Relaxed structures: Fm-3m PbS(100) on F-43m GaP(110)

6 cells of PbS(100) on 5 of GaP(110), with [01-3] along [1-11]; the film is strained by +2.2% and −3.6% in the plane and +0.4% along its normal. The learned potential PET-MAD placed the film on the substrate, for up to three pairs of terminations. DFT then relaxed up to 6 Å on each side of the interface, with the rest of the substrate held and the rest of the film rigid, and the same atoms of each slab alone.

The interface (50 Ga, 50 P, 48 Pb and 48 S atoms), relaxed in r2SCAN+rVV10:
196
Lattice="-7.6854 5.4344 0 -3.8427 -10.8689 0 0 0 56" pbc="T T F"
P -3.849 -9.667 7.294
P -7.692 -4.232 7.294
P -3.849 -4.232 7.294
P -7.692 1.202 7.294
P -3.849 1.202 7.294
Ga -5.77 -8.53 7.894
Ga -9.613 -3.096 7.894
Ga -5.77 -3.096 7.894
Ga -1.927 -3.096 7.894
Ga -5.77 2.338 7.894
Ga -7.686 -5.433 9.343
Ga -3.843 -5.433 9.343
Ga -7.686 0.001 9.343
Ga -3.843 0.001 9.343
Ga 0 0.001 9.343
P -5.766 -6.791 9.429
P -9.609 -1.357 9.429
P -5.766 -1.357 9.429
P -1.924 -1.357 9.429
P -5.766 4.078 9.429
P -3.843 -9.533 11.32
P -7.686 -4.099 11.32
P -3.843 -4.099 11.32
P -7.686 1.336 11.32
P -3.843 1.336 11.32
Ga -5.763 -8.165 11.358
Ga -9.606 -2.731 11.358
Ga -5.763 -2.731 11.358
Ga -1.92 -2.731 11.358
Ga -5.763 2.704 11.358
P -5.764 -6.793 13.257
Ga -7.685 -5.434 13.257
Ga -3.843 -5.434 13.257
P -9.607 -1.359 13.257
P -5.764 -1.359 13.257
P -1.921 -1.359 13.257
Ga -7.685 0 13.257
Ga -3.843 0 13.257
Ga 0 0 13.257
P -5.764 4.076 13.257
P -3.843 -9.51 15.178
Ga -5.764 -8.152 15.178
P -7.685 -4.076 15.178
P -3.843 -4.076 15.178
Ga -9.607 -2.717 15.178
Ga -5.764 -2.717 15.178
Ga -1.921 -2.717 15.178
P -7.685 1.359 15.178
P -3.843 1.359 15.178
Ga -5.764 2.717 15.178
P -5.764 -6.793 17.099
Ga -7.685 -5.434 17.099
Ga -3.843 -5.434 17.099
P -9.607 -1.359 17.099
P -5.764 -1.359 17.099
P -1.921 -1.359 17.099
Ga -7.685 0 17.099
Ga -3.843 0 17.099
Ga 0 0 17.099
P -5.764 4.076 17.099
P -3.843 -9.51 19.021
Ga -5.764 -8.152 19.021
P -7.685 -4.076 19.021
P -3.843 -4.076 19.021
Ga -9.607 -2.717 19.021
Ga -5.764 -2.717 19.021
Ga -1.921 -2.717 19.021
P -7.685 1.359 19.021
P -3.843 1.359 19.021
Ga -5.764 2.717 19.021
P -5.768 -6.811 20.95
Ga -7.693 -5.452 20.943
Ga -3.845 -5.442 20.926
P -9.601 -1.351 20.932
P -5.764 -1.356 20.943
Ga -7.683 0.013 20.939
Ga -7.68 5.411 20.917
P -1.932 -1.361 20.953
Ga -3.849 0.013 20.972
P -5.763 4.047 20.952
P -3.846 -9.487 22.816
Ga -5.803 -2.76 22.834
Ga -9.602 -2.72 22.847
Ga -5.795 -8.148 22.907
P -7.702 -4.094 22.863
P -3.837 -4.055 22.865
Ga -1.928 -2.665 22.921
P -3.842 1.326 22.944
P -7.679 1.411 22.879
Ga -5.701 2.762 22.946
Ga -3.894 -5.833 24.346
Ga -7.767 -0.333 24.409
Ga -7.599 5.149 24.404
Ga -7.577 -5.463 24.773
P -5.818 -1.498 24.792
P -5.788 -6.96 24.907
P -9.517 -6.845 24.93
P -9.664 -1.557 24.904
P -1.893 -1.365 24.926
Ga -3.97 -0.061 24.876
Pb -8.39 2.096 26.728
S -7.207 -4.554 26.945
S -4.639 0.71 26.97
Pb -7.981 -7.486 27.648
Pb -9.847 -3.615 27.631
Pb -6.018 -2.019 27.562
Pb -3.932 -5.726 27.884
S -3.168 -2.979 27.887
S -5.092 -8.374 28.003
S -8.87 -1.035 28.021
Pb -2.055 -0.169 28.006
S -7.077 4.038 28.009
S -9.795 -3.91 30.545
Pb -5.043 -8.416 30.746
S -7.958 -7.536 30.693
S -4.127 -5.699 30.667
Pb -3.083 -3 30.759
Pb -8.832 -1.167 30.77
S -2.256 -0.256 30.811
Pb -6.988 4.195 30.758
Pb -7.038 -4.787 30.875
S -6.009 -2.11 30.852
Pb -5.17 0.633 30.905
S -7.93 1.534 30.897
S -5.088 -8.432 33.78
Pb -7.97 -7.526 33.78
Pb -4.127 -5.715 33.78
S -7.009 -4.809 33.78
Pb -9.891 -3.903 33.78
S -3.167 -2.997 33.78
Pb -6.049 -2.092 33.78
S -8.931 -1.186 33.78
Pb -2.206 -0.28 33.78
S -5.088 0.626 33.78
Pb -7.97 1.531 33.78
S -7.009 4.249 33.78
Pb -5.088 -8.432 36.765
S -7.97 -7.526 36.765
S -4.127 -5.715 36.765
Pb -7.009 -4.809 36.765
S -9.891 -3.903 36.765
Pb -3.167 -2.997 36.765
S -6.049 -2.092 36.765
Pb -8.931 -1.186 36.765
S -2.206 -0.28 36.765
Pb -5.088 0.626 36.765
S -7.97 1.531 36.765
Pb -7.009 4.249 36.765
S -5.088 -8.432 39.75
Pb -7.97 -7.526 39.75
Pb -4.127 -5.715 39.75
S -7.009 -4.809 39.75
Pb -9.891 -3.903 39.75
S -3.167 -2.997 39.75
Pb -6.049 -2.092 39.75
S -8.931 -1.186 39.75
Pb -2.206 -0.28 39.75
S -5.088 0.626 39.75
Pb -7.97 1.531 39.75
S -7.009 4.249 39.75
Pb -5.088 -8.432 42.735
S -7.97 -7.526 42.735
S -4.127 -5.715 42.735
Pb -7.009 -4.809 42.735
S -9.891 -3.903 42.735
Pb -3.167 -2.997 42.735
S -6.049 -2.092 42.735
Pb -8.931 -1.186 42.735
S -2.206 -0.28 42.735
Pb -5.088 0.626 42.735
S -7.97 1.531 42.735
Pb -7.009 4.249 42.735
Pb -7.965 -7.528 45.84
Pb -4.122 -5.716 45.84
Pb -9.886 -3.905 45.84
Pb -6.043 -2.093 45.84
Pb -2.201 -0.282 45.84
Pb -7.965 1.53 45.84
S -5.08 -8.433 45.892
S -7.001 -4.81 45.892
S -3.158 -2.998 45.892
S -8.922 -1.187 45.892
S -5.08 0.625 45.892
S -7.001 4.248 45.892
S -7.96 -7.528 48.618
S -4.117 -5.716 48.618
S -9.882 -3.905 48.618
S -6.039 -2.093 48.618
S -2.196 -0.282 48.618
S -7.96 1.53 48.618
Pb -5.091 -8.437 48.681
Pb -7.013 -4.814 48.681
Pb -3.17 -3.002 48.681
Pb -8.934 -1.191 48.681
Pb -5.091 0.621 48.681
Pb -7.013 4.244 48.681

The strained slab of Fm-3m PbS(100) alone (48 Pb and 48 S atoms), relaxed in r2SCAN+rVV10:
96
Lattice="-7.6854 5.4344 0 -3.8427 -10.8689 0 0 0 34.56" pbc="T T F"
S -4.995 -8.443 6.919
Pb -8.047 -7.514 6.856
Pb -4.207 -5.702 6.861
S -6.919 -4.818 6.92
Pb -9.971 -3.894 6.86
S -3.073 -3.007 6.92
Pb -6.127 -2.081 6.856
S -8.843 -1.198 6.923
Pb -2.282 -0.268 6.856
S -4.994 0.616 6.919
Pb -8.048 1.54 6.856
S -6.915 4.234 6.917
S -7.943 -7.519 9.649
S -9.863 -3.9 9.649
S -6.023 -2.082 9.649
S -2.179 -0.278 9.648
S -7.944 1.537 9.648
Pb -5.074 -8.43 9.702
S -4.103 -5.713 9.65
Pb -6.993 -4.803 9.702
Pb -3.156 -2.998 9.704
Pb -8.92 -1.182 9.705
Pb -5.074 0.632 9.703
Pb -6.995 4.251 9.7
S -5.086 -8.424 12.804
Pb -7.968 -7.519 12.804
Pb -4.125 -5.707 12.804
S -7.007 -4.801 12.804
Pb -9.889 -3.896 12.804
S -3.164 -2.99 12.804
Pb -6.046 -2.084 12.804
S -8.928 -1.178 12.804
Pb -2.204 -0.273 12.804
S -5.086 0.633 12.804
Pb -7.968 1.539 12.804
S -7.007 4.256 12.804
Pb -5.086 -8.424 15.789
S -7.968 -7.519 15.789
S -4.125 -5.707 15.789
Pb -7.007 -4.801 15.789
S -9.889 -3.896 15.789
Pb -3.164 -2.99 15.789
S -6.046 -2.084 15.789
Pb -8.928 -1.178 15.789
S -2.204 -0.273 15.789
Pb -5.086 0.633 15.789
S -7.968 1.539 15.789
Pb -7.007 4.256 15.789
S -5.086 -8.424 18.774
Pb -7.968 -7.519 18.774
Pb -4.125 -5.707 18.774
S -7.007 -4.801 18.774
Pb -9.889 -3.896 18.774
S -3.164 -2.99 18.774
Pb -6.046 -2.084 18.774
S -8.928 -1.178 18.774
Pb -2.204 -0.273 18.774
S -5.086 0.633 18.774
Pb -7.968 1.539 18.774
S -7.007 4.256 18.774
Pb -5.086 -8.424 21.759
S -7.968 -7.519 21.759
S -4.125 -5.707 21.759
Pb -7.007 -4.801 21.759
S -9.889 -3.896 21.759
Pb -3.164 -2.99 21.759
S -6.046 -2.084 21.759
Pb -8.928 -1.178 21.759
S -2.204 -0.273 21.759
Pb -5.086 0.633 21.759
S -7.968 1.539 21.759
Pb -7.007 4.256 21.759
S -5.077 -8.425 24.916
Pb -7.963 -7.52 24.864
Pb -4.12 -5.709 24.864
S -6.999 -4.802 24.916
Pb -9.884 -3.897 24.864
S -3.156 -2.991 24.916
Pb -6.041 -2.086 24.864
S -8.92 -1.179 24.916
Pb -2.198 -0.274 24.864
S -5.077 0.632 24.916
Pb -7.963 1.537 24.864
S -6.999 4.255 24.916
S -7.958 -7.52 27.642
S -4.115 -5.709 27.642
S -9.879 -3.897 27.642
S -6.037 -2.086 27.642
S -2.194 -0.275 27.642
S -7.958 1.537 27.642
Pb -5.089 -8.429 27.704
Pb -7.011 -4.806 27.704
Pb -3.168 -2.995 27.704
Pb -8.932 -1.183 27.704
Pb -5.089 0.628 27.704
Pb -7.011 4.251 27.704
